Relaxed crystal structures

Mg3(BO3)2 (Pnnm), relaxed in r2SCAN:
{"group": "Pnnm", "cell": {"a": 4.499, "b": 5.39, "c": 8.41}, "sites": [["Mg", "2a", 0, 0, 0], ["Mg", "4f", 0, 0.5, 0.1866], ["B", "4g", 0.5461, 0.2555, 0], ["O", "4g", 0.2507, 0.3208, 0], ["O", "8h", 0.7019, 0.2044, 0.1391]]}

La2MgHfO6 (P21/c), relaxed in r2SCAN:
{"group": "P2_1/n", "cell": {"a": 5.66, "b": 5.761, "c": 8.063, "beta": 90.22}, "sites": [["La", "4e", 0.9895, 0.0419, 0.2511], ["Mg", "2b", 0.5, 0, 0], ["Hf", "2c", 0, 0.5, 0], ["O", "4e", 0.0948, 0.4704, 0.2484], ["O", "4e", 0.7071, 0.2959, 0.049], ["O", "4e", 0.7041, 0.2921, 0.4484]]}

Mg2AlO2(BO3) (Pbam), relaxed in r2SCAN:
{"group": "Pbam", "cell": {"a": 9.192, "b": 12.071, "c": 2.899}, "sites": [["Mg", "2a", 0, 0, 0], ["Mg", "2d", 0, 0.5, 0.5], ["Mg", "4g", -0.0014, 0.2794, 0], ["Al", "4h", 0.2392, 0.1143, 0.5], ["B", "4h", 0.2684, 0.36, 0.5], ["O", "4h", 0.8455, 0.0412, 0.5], ["O", "4g", 0.3739, 0.0768, 0], ["O", "4h", 0.62, 0.1418, 0.5], ["O", "4g", 0.1149, 0.1427, 0], ["O", "4h", 0.8426, 0.24, 0.5]]}

MgAlBO4 (Pnma), relaxed in r2SCAN:
{"group": "Pbnm", "cell": {"a": 4.325, "b": 9.867, "c": 5.673}, "sites": [["Al", "4a", 0, 0, 0], ["Mg", "4c", 0.9858, 0.2757, 0.25], ["B", "4c", 0.4086, 0.0872, 0.25], ["O", "4c", 0.7404, 0.0807, 0.25], ["O", "4c", 0.256, 0.444, 0.25], ["O", "8d", 0.2649, 0.1489, 0.0387]]}

Mg3ZnO4 (Pmn21), relaxed in r2SCAN:
{"group": "Pmn2_1", "cell": {"a": 6.534, "b": 5.659, "c": 5.106}, "sites": [["Zn", "2a", 0, 0.8322, 0], ["Mg", "2a", 0, 0.1635, 0.4999], ["Mg", "4b", 0.25, 0.3324, 0.0001], ["O", "2a", 0, 0.8319, 0.3904], ["O", "2a", 0, 0.1676, 0.8878], ["O", "4b", 0.2479, 0.3344, 0.3881]]}
